Relaxed structures: amorphous Ge33Te38Se29

A learned potential made each cell by melting and quenching, and DFT then relaxed it at 0 K.

A cell of the glass, with its volume free (33 Ge, 29 Se and 38 Te atoms), relaxed in r2SCAN+rVV10:
100
Lattice="14.7868 0 0 0 14.7868 0 0 0 14.7868" pbc="T T T"
Te 12.099 11.968 0.019
Ge 4.712 3.827 0.074
Se 11.878 4.271 0.15
Se 1.888 9.247 0.217
Te 5.277 14.405 0.274
Ge 14.511 0.824 0.438
Se 5.729 10.219 0.509
Te 9.686 10.642 0.864
Se 0.752 2.899 1.026
Se 3.73 5.795 1.072
Ge 10.676 6.114 1.104
Ge 12.683 7.655 1.41
Ge 3.037 13.791 1.516
Te 9.381 0.481 1.583
Ge 13.623 4.129 1.788
Ge 11.574 13.896 1.771
Se 14.615 6.302 1.894
Se 5.295 2.664 2.098
Ge 7.373 6.564 2.429
Se 13.43 0.351 2.533
Se 3.341 11.656 2.638
Se 9.366 5.365 2.934
Te 7.733 9.166 2.885
Te 13.408 9.649 2.977
Ge 4.375 4.633 3.057
Ge 10.963 10.437 3.126
Te 6.551 12.83 3.225
Te 2.705 0.464 3.651
Ge 8.82 13.955 3.763
Se 11.087 12.784 3.952
Te 12.618 3.333 4.095
Se 2.492 3.968 4.345
Se 5.984 5.855 4.283
Ge 2.581 12.839 4.576
Te 1.18 7.96 4.763
Te 9.726 8.97 4.852
Te 5.201 9.156 4.964
Se 0.353 12.078 4.956
Ge 5.893 11.606 5.438
Se 9.007 0.632 5.581
Te 12.929 5.564 5.648
Ge 1.971 5.75 5.838
Se 3.957 12.509 6.501
Se 7.812 11.727 6.85
Te 14.419 0.799 6.952
Te 9.558 4.399 7.021
Te 2.369 1.144 7.052
Se 0.131 4.805 7.078
Ge 3.781 8.828 7.145
Ge 14.499 12.983 7.078
Se 7.052 3.933 7.18
Ge 7.733 14.118 7.22
Te 1.151 8.984 7.303
Te 4.053 6.142 7.366
Se 12.335 12.149 7.478
Te 12.058 8.543 7.636
Te 5.673 0.908 8.091
Te 7.76 8.111 8.134
Se 1.256 12.351 8.798
Ge 9.302 6.17 8.937
Se 4.632 9.934 9.101
Ge 2.315 14.443 9.222
Te 9.374 14.191 9.338
Te 12.552 1.9 9.414
Ge 12.787 10.556 9.36
Ge 7.031 3.495 9.535
Te 11.754 6.663 9.632
Ge 2.573 7.231 9.734
Te 4.803 13.666 9.751
Te 4.551 3.062 10.081
Ge 5.977 8.202 10.073
Ge 8.52 1.711 10.44
Ge 8.052 11.775 10.389
Te 0.805 5.352 10.506
Se 7.993 5.315 10.752
Se 1.463 1.034 10.994
Te 10.543 10.694 11.02
Te 10.694 3.044 11.121
Ge 13.902 0.514 11.218
Se 4.557 6.642 11.177
Te 1.252 9.323 11.279
Te 13.777 12.739 11.49
Se 7.112 9.223 11.891
Ge 4.704 1.074 12.164
Ge 11.231 13.027 12.309
Se 3.76 11.868 12.492
Te 7.384 1.499 12.76
Te 8.032 12.72 12.921
Ge 3.244 9.558 13.018
Te 1.378 5.571 13.166
Te 12.705 1.392 13.429
Ge 0.512 8.022 13.456
Se 3.233 2.609 13.585
Ge 5.497 8.493 13.556
Se 6.711 4.449 13.738
Te 12.758 8.48 13.677
Te 9.328 7.057 13.882
Ge 5.693 12.136 13.859
Te 1.193 13.624 14.472
Ge 6.848 6.597 14.748

A cell of the glass, with its volume free (33 Ge, 29 Se and 38 Te atoms), relaxed in r2SCAN+rVV10:
100
Lattice="14.9273 0 0 0 14.9273 0 0 0 14.9273" pbc="T T T"
Se 9.14 5.388 0.014
Ge 8.2 11.535 0.063
Te 5.386 6.742 0.336
Se 1.607 4.571 0.395
Ge 3.176 8.129 0.38
Ge 10.131 10.086 0.675
Se 14.736 1.066 1.045
Se 12.648 4.21 1.217
Te 4.128 10.444 1.207
Te 4.88 2.427 1.439
Ge 10.266 4.091 1.645
Te 12.657 8.159 1.808
Se 1.379 7.673 1.856
Te 8.869 1.862 2.022
Te 8.379 8.65 2.086
Te 7.799 12.849 2.276
Se 11.838 13.776 2.735
Ge 10.711 11.643 2.865
Te 6.425 4.064 3.072
Te 13.308 10.55 3.112
Te 4.001 5.613 3.175
Te 3.179 13.783 3.267
Ge 10.545 7.757 3.381
Ge 10.486 0.574 3.634
Ge 4.161 1.214 3.619
Ge 7.31 10.66 3.812
Te 9.933 5.271 3.947
Te 4.675 8.116 4.062
Te 12.319 2.263 4.292
Se 2.471 2.659 4.586
Te 0.029 14.212 4.634
Te 13.152 5.511 5.182
Te 0.876 8.323 5.154
Te 6.223 1.081 5.294
Te 9.685 11.068 5.356
Ge 11.211 8.906 5.514
Ge 3.682 13.235 5.8
Te 6.29 13.255 5.837
Ge 13.682 9.788 5.86
Te 9.369 0.071 5.956
Ge 1.47 1.074 6.025
Ge 13.161 0.637 6.079
Se 2.482 11.246 6.172
Ge 0.147 12.011 6.304
Te 0.595 5.992 6.524
Te 5.733 5.183 6.632
Ge 4.807 7.622 6.614
Se 11.544 14.117 7.035
Te 6.633 9.413 7.148
Te 9.958 7.473 7.334
Se 14.685 1.949 7.42
Se 10.432 3.495 7.35
Ge 11.722 5.495 7.372
Se 3.053 14.92 7.386
Te 2.776 8.213 8.194
Se 14.554 13.09 8.412
Se 14.055 9.062 8.462
Te 6.819 5.906 9.073
Se 7.605 2.149 9.255
Se 13.088 5.627 9.275
Te 4.208 12.332 9.279
Ge 5.719 10.198 9.464
Te 3.567 3.128 9.608
Ge 9.644 3.406 9.588
Ge 14.075 11.116 9.649
Ge 12.083 7.822 9.76
Te 6.175 14.191 9.799
Ge 6.047 3.668 10.232
Te 4.198 8.424 10.581
Se 11.123 1.917 10.673
Se 7.721 10.61 10.663
Se 11.951 11.437 10.697
Te 9.43 5.681 10.925
Te 1.077 10.735 11.312
Te 2.721 5.042 11.409
Ge 6.915 12.608 11.704
Se 13.556 7.926 11.976
Se 14.286 14.36 12.339
Ge 12.246 9.89 12.491
Se 14.229 3.133 12.601
Ge 10.285 2.523 12.816
Te 6.37 3.811 12.844
Se 4.945 12.081 12.902
Se 7.958 1.841 13.091
Ge 10.725 4.954 13.117
Ge 14.884 12.193 13.116
Te 10.06 8.674 13.202
Te 8.927 13.264 13.18
Te 2.966 1.27 13.31
Ge 1.618 3.508 13.251
Se 1.964 7.881 13.296
Se 6.182 8.319 13.337
Ge 12.295 6.865 13.967
Ge 0.856 0.017 14.103
Se 11.418 1.028 14.282
Ge 5.997 10.524 14.348
Se 13.198 11.013 14.344
Ge 13.29 2.403 14.679
Ge 0.353 6.626 14.752
Se 1.521 12.775 14.81

A cell of the glass, with its volume free (33 Ge, 29 Se and 38 Te atoms), relaxed in r2SCAN+rVV10:
100
Lattice="14.7566 0 0 0 14.7566 0 0 0 14.7566" pbc="T T T"
Se 5.464 2.916 0.185
Te 9.671 3.004 0.362
Se 11.332 13.341 0.362
Ge 2.4 0.577 0.838
Ge 5.937 0.716 1.001
Se 11.672 6.769 1.22
Ge 11.533 11.118 1.216
Se 0.423 14.073 1.232
Te 6.781 6.383 1.446
Se 4.224 13.897 1.405
Te 0.616 8.338 1.527
Ge 9.224 10.304 1.672
Te 0.791 5.593 1.774
Te 7.809 12.4 2.244
Te 2.538 2.642 2.323
Ge 10.041 13.781 2.281
Ge 9.318 1.386 2.392
Se 12.629 3.09 2.517
Te 4.409 7.234 2.478
Ge 13.06 5.42 2.637
Se 7.074 0.958 3.127
Se 12.824 11.085 3.231
Ge 7.073 4.558 3.407
Te 5.234 9.712 3.482
Se 9.567 5.157 3.553
Se 9.397 8.919 3.637
Ge 0.707 13.805 3.603
Ge 10.592 3.015 3.79
Te 1.648 11.4 3.977
Ge 11.486 12.871 4.114
Te 2.455 0.763 4.612
Se 12.728 6.306 4.832
Ge 7.281 8.732 4.773
Te 13.299 14.611 4.864
Te 1.884 5.064 5.196
Se 5.459 12.496 5.295
Ge 5.268 2.012 5.507
Te 6.733 6.296 5.551
Te 0.214 2.954 5.816
Ge 3.233 11.969 5.97
Te 9.859 12.005 5.959
Se 11.116 2.653 6.084
Ge 12.834 4.367 6.243
Ge 9.358 5.588 6.255
Te 8.779 14.542 6.321
Se 10.588 7.844 6.597
Ge 5.969 14.513 6.585
Se 7.181 9.679 7.007
Te 7.383 3.007 7.102
Se 3.545 9.948 7.183
Te 2.128 13.938 7.215
Se 3.558 2.404 7.334
Te 2.26 6.294 7.568
Te 14.046 9.118 7.745
Ge 14.428 12.603 7.69
Ge 8.874 8.388 8.055
Ge 5.285 3.331 8.529
Ge 1.62 9.851 8.525
Te 12.85 5.072 8.752
Se 13.638 0.057 8.872
Te 4.744 5.916 9.009
Se 8.414 6.093 8.964
Te 9.682 0.146 9.072
Te 5.663 14.191 9.183
Ge 7.989 12.737 9.298
Se 1.049 11.816 9.727
Se 11.861 11.763 9.801
Te 0.662 1.805 9.873
Ge 10.623 5.952 9.898
Se 9.212 9.636 10.006
Se 1.922 8.135 10.195
Ge 13.71 10.114 10.341
Se 5.535 9.507 10.477
Ge 12.664 13.698 10.801
Se 1.52 4.377 10.851
Te 5.055 2.294 10.973
Te 11.176 8.271 10.985
Ge 12.232 2.57 11.052
Ge 3.836 4.764 11.305
Te 7.815 3.368 11.426
Se 10.936 0.348 11.675
Ge 3.659 8.741 11.715
Se 8.097 12.361 11.76
Te 10.508 4.49 12.107
Ge 6.106 11.181 12.142
Te 3.943 12.639 12.214
Ge 0.46 0.995 12.375
Te 14.129 6.72 12.509
Te 14.451 13.299 12.643
Te 4.176 6.591 13.171
Se 2.612 1.311 13.306
Ge 0.891 4.63 13.366
Te 13.577 2.674 13.501
Te 2.803 10.512 13.508
Ge 7.536 2.361 13.806
Te 12.67 10.17 13.848
Se 7.356 14.744 14.014
Te 8.763 9.214 14.136
Te 6.075 9.838 14.387
Ge 13.401 7.837 14.7

A cell of the glass, with its volume free (33 Ge, 29 Se and 38 Te atoms), relaxed in r2SCAN+rVV10:
100
Lattice="14.741 0 0 0 14.741 0 0 0 14.741" pbc="T T T"
Se 7.932 10.745 0.056
Te 6.034 14.231 0.197
Te 1.377 3.173 0.467
Se 8.774 5.986 0.928
Se 2.902 7.206 1.029
Se 10.051 13.438 1.034
Te 14.312 14.584 1.144
Ge 1.077 8.679 1.165
Ge 11.237 0.998 1.284
Se 5.135 4.504 1.295
Te 13.718 11.947 1.671
Ge 8.081 14.447 1.771
Se 13.961 7.257 1.856
Te 8.738 2.334 1.975
Te 12.289 4.154 1.987
Te 2.71 1.31 2.285
Ge 6.834 5.848 2.344
Se 6.077 8.101 2.273
Ge 0.02 3.945 2.561
Te 1.363 10.817 2.649
Ge 11.64 8.748 2.813
Te 4.093 13.251 2.828
Ge 4.263 3.214 3.12
Ge 13.887 0.296 3.745
Se 1.226 5.72 3.723
Se 10.744 6.787 4.05
Te 9.311 10.356 4.003
Se 7.838 13.671 4.007
Te 11.323 0.682 4.063
Ge 7.045 9.011 4.216
Se 6.05 2.229 4.333
Ge 5.692 14.604 4.364
Se 14.617 2.507 4.52
Ge 12.08 3.383 4.635
Te 5.126 10.899 4.724
Te 7.439 5.087 4.76
Te 13.53 9.286 4.79
Te 3.245 8.96 4.984
Te 3.067 4.535 5.079
Te 0.446 13.414 5.263
Ge 12.014 7.523 5.876
Ge 3.296 1.526 6.004
Te 6.958 7.393 6.248
Te 11.105 12.676 6.28
Ge 9.863 10.415 6.574
Se 5.085 14.079 6.607
Se 8.255 1.376 6.679
Se 13.416 5.75 6.676
Ge 13.626 11.793 6.863
Te 1.524 9.554 7.314
Se 4.813 2.866 7.549
Te 7.412 10.635 7.568
Se 9.669 5.134 7.685
Se 10.773 8.482 7.688
Te 1.298 1.493 7.856
Se 11.819 2.273 7.976
Ge 9.482 2.787 8.082
Ge 11.954 4.669 8.242
Ge 6.378 0.847 8.276
Te 2.187 5.609 8.713
Te 2.647 13.383 8.762
Te 3.476 10.618 9.04
Se 13.4 13.481 9.033
Ge 2.932 3.128 9.098
Te 5.866 5.379 9.529
Te 14.242 9.363 9.717
Ge 12.268 11.317 9.734
Te 9.479 13.544 9.7
Ge 8.031 11.426 9.957
Se 8.534 2.402 10.251
Ge 0.633 13.704 10.407
Te 13.205 5.121 10.494
Ge 5.109 7.834 10.455
Ge 7.746 4.519 11.021
Se 9.26 6.324 11.216
Te 2.61 6.97 11.245
Se 9.238 9.83 11.218
Ge 1.645 9.794 11.321
Te 5.839 11.904 11.304
Te 0.549 1.392 11.502
Te 3.178 2.117 11.534
Ge 11.215 5.359 12.117
Ge 12.821 12.111 12.091
Ge 9.544 13.69 12.313
Se 0.502 12.255 12.354
Te 12.006 14.566 12.65
Te 7.693 0.638 13.011
Te 6.155 7.687 13.009
Se 6.688 3.994 13.125
Ge 9.485 11.313 13.095
Te 10.748 3.13 13.305
Se 14.558 4.819 13.439
Ge 6.1 10.289 13.354
Se 11.578 7.212 13.551
Ge 3.52 8.303 13.668
Se 0.19 8.963 13.668
Te 11.777 10.702 14.086
Ge 13.813 6.857 14.211
Se 4.06 10.639 14.463
Ge 8.622 3.873 14.558

A cell of the glass, with its volume free (33 Ge, 29 Se and 38 Te atoms), relaxed in r2SCAN+rVV10:
100
Lattice="14.7841 0 0 0 14.7841 0 0 0 14.7841" pbc="T T T"
Ge 10.969 12.609 0.058
Se 12.52 1.32 0.26
Te 2.281 1.882 0.439
Ge 1.358 5.952 0.735
Ge 4.454 10 0.771
Te 6.993 6.171 0.943
Se 12.66 9.155 0.875
Se 9.589 3.508 1.012
Se 3.629 5.573 1.334
Te 1.29 12.576 1.549
Te 6.594 11.182 1.585
Ge 5.404 0.139 2.339
Ge 3.418 3.411 2.282
Se 3.223 8.826 2.397
Ge 12.354 0.46 2.508
Te 5.892 2.675 2.483
Te 11.91 12.691 2.475
Ge 14.191 8.797 2.585
Ge 1.403 10.294 2.773
Te 14.643 6.249 2.872
Se 10.251 7.181 2.902
Ge 7.863 7.286 3.122
Se 7.561 14.216 3.065
Te 14.722 1.152 3.236
Ge 7.302 9.66 3.567
Se 10.526 1.243 3.836
Se 3.711 14.394 3.945
Se 9.362 10.725 4.236
Te 2.31 3.492 4.637
Ge 10.653 8.777 4.581
Se 12.957 9.647 4.574
Se 10.532 4.449 4.945
Se 1.542 11.244 4.924
Te 6.669 5.863 4.954
Se 5.696 9.99 5.267
Te 6.748 13.404 5.416
Ge 3.667 1.433 5.549
Te 2.759 7.115 5.609
Ge 14.649 0.532 5.811
Ge 11.177 2.348 5.862
Ge 5.264 7.79 6.038
Te 12.847 13.403 6.299
Ge 1.674 9.324 6.36
Te 9.303 13.549 6.357
Te 5.898 2.313 6.589
Ge 11.196 5.88 6.71
Se 10.083 7.983 6.726
Ge 14.036 8.729 6.694
Te 13.798 6.168 6.761
Te 13.471 2.535 7.106
Te 2.113 0.365 7.358
Te 9.606 1.192 7.705
Ge 14.707 11.881 7.658
Se 2.82 10.501 8.077
Se 12.993 10.13 8.226
Se 5.906 7.722 8.326
Se 3.086 4.427 8.594
Se 10.252 4.769 8.59
Ge 9.471 10.864 8.627
Te 7.057 12.164 8.558
Ge 12.255 14.743 8.807
Ge 4.919 2.947 8.92
Ge 4.328 9.17 9.38
Se 6.704 4.076 10.05
Te 14.638 13.219 10.002
Te 4.09 0.744 10.055
Te 10.579 12.832 10.275
Te 11.167 6.133 10.516
Te 5.354 11.296 10.532
Se 7.313 0.291 10.591
Se 0.237 5.619 10.619
Te 8.907 9.172 10.636
Ge 2.023 4.033 10.722
Se 3.043 7.628 10.679
Te 1.251 1.554 10.803
Ge 12.801 11.799 11.229
Te 13.131 2.03 11.431
Ge 13.08 4.597 11.493
Ge 7.258 2.319 11.604
Te 13.335 9.361 11.803
Te 9.961 2.839 12.038
Se 3.573 4.53 12.4
Te 2.204 11.302 12.426
Ge 2.766 8.739 12.74
Te 7.938 10.671 12.726
Ge 4.004 2.151 12.867
Te 13.22 13.035 13.501
Se 6.333 2.633 13.747
Se 12.543 5.529 13.724
Te 8.652 6.85 13.668
Se 4.854 8.478 13.776
Ge 10.225 4.784 13.872
Se 0.898 7.68 13.859
Ge 14.359 10.387 14.124
Te 8.932 14.215 14.406
Ge 10.237 1.638 14.457
Te 10.008 10.234 14.532
Te 4.892 14.051 14.618
Te 0.233 3.718 14.745
Ge 3.238 11.986 14.743

A cell of the glass, with its volume free (33 Ge, 29 Se and 38 Te atoms), relaxed in r2SCAN+rVV10:
100
Lattice="14.7724 0 0 0 14.7724 0 0 0 14.7724" pbc="T T T"
Se 1.036 5.617 0.341
Ge 10.608 9.399 0.344
Ge 4.108 13.85 0.339
Se 9.475 14.051 0.741
Te 10.642 2.961 0.781
Te 6.754 8.873 0.816
Te 13.522 13.244 0.78
Ge 7.468 0.499 1.185
Te 10.195 6.905 1.293
Te 13.405 2.228 1.561
Ge 13.219 10.815 1.65
Se 2.37 12.969 1.799
Ge 2.07 10.49 1.907
Se 5.88 13.626 1.909
Ge 7.539 6.548 2.056
Te 1.625 1.868 2.208
Ge 2.116 4.498 2.164
Te 10.768 10.816 2.544
Ge 4.813 2.228 2.757
Te 4.579 4.891 2.81
Te 13.208 5.343 2.812
Te 7.468 2.28 3.087
Se 3.801 9.364 3.062
Se 0.138 10.283 3.286
Se 12.651 7.658 3.748
Se 14.107 13.72 3.784
Ge 12.987 0.92 3.895
Te 0.811 5.358 4.185
Se 10.669 0.716 4.546
Te 10.109 4.507 4.476
Te 7.626 13.419 5.113
Te 8.609 7.981 5.188
Ge 10.973 6.89 5.26
Ge 3.379 10.098 5.299
Te 3.253 12.766 5.278
Te 4.35 1.31 5.393
Se 13.597 2.444 5.668
Ge 7.607 5.493 5.824
Te 12.219 10.017 5.764
Ge 11.245 2.619 5.879
Se 1.852 1.627 6.007
Se 1.718 8.74 6.304
Se 5.558 9.826 6.276
Ge 5.647 12.197 6.25
Te 14.68 12.309 6.784
Te 4.92 6.218 6.909
Ge 10.386 11.53 7.139
Se 12.077 6.343 7.301
Te 6.808 2.259 7.403
Ge 7.552 14.513 7.496
Ge 12.281 8.635 7.925
Ge 2.23 13.475 7.93
Ge 1.042 10.261 8.033
Se 11.045 2.697 8.221
Se 0.409 4.624 8.174
Se 8.681 5.64 8.245
Ge 1.537 2.49 8.281
Te 12.438 12.888 8.392
Se 5.782 13.176 8.414
Ge 8.768 3.215 8.806
Ge 6.45 6.422 8.973
Te 10.035 9.438 8.952
Se 2.835 11.316 9.131
Te 9.551 14.211 9.219
Ge 3.562 5.111 9.317
Te 14.677 0.758 9.379
Se 3.51 2.607 9.51
Te 14.286 8.879 9.636
Te 6.686 8.894 9.943
Ge 14.69 5.143 10.482
Se 5.664 5.01 10.655
Te 12.332 6.134 10.765
Se 8.939 3.262 11.213
Te 7.715 13.882 11.225
Te 3.864 14.697 11.159
Ge 1.271 14.633 11.399
Te 1.947 6.546 11.483
Te 0.093 12.271 11.455
Te 11.112 11.13 11.577
Se 0.116 3.292 11.988
Se 5.296 8.48 11.993
Se 9.023 7.381 12.055
Ge 8.388 1.28 12.447
Se 12.062 0.375 12.486
Te 4.056 12.467 12.869
Ge 12.644 12.809 13.014
Ge 1.803 4.535 13.169
Te 11.861 4.506 13.209
Ge 7.006 7.543 13.389
Te 9.131 10.799 13.419
Se 0.786 0.654 13.63
Se 3.773 3.253 13.588
Ge 9.65 5.801 13.724
Se 6.482 1.358 13.933
Ge 10.294 0.911 13.979
Ge 1.193 12.412 14.082
Te 1.773 9.665 14.286
Te 7.149 5.05 14.374
Te 13.157 9.151 14.422
Ge 2.858 1.304 14.679
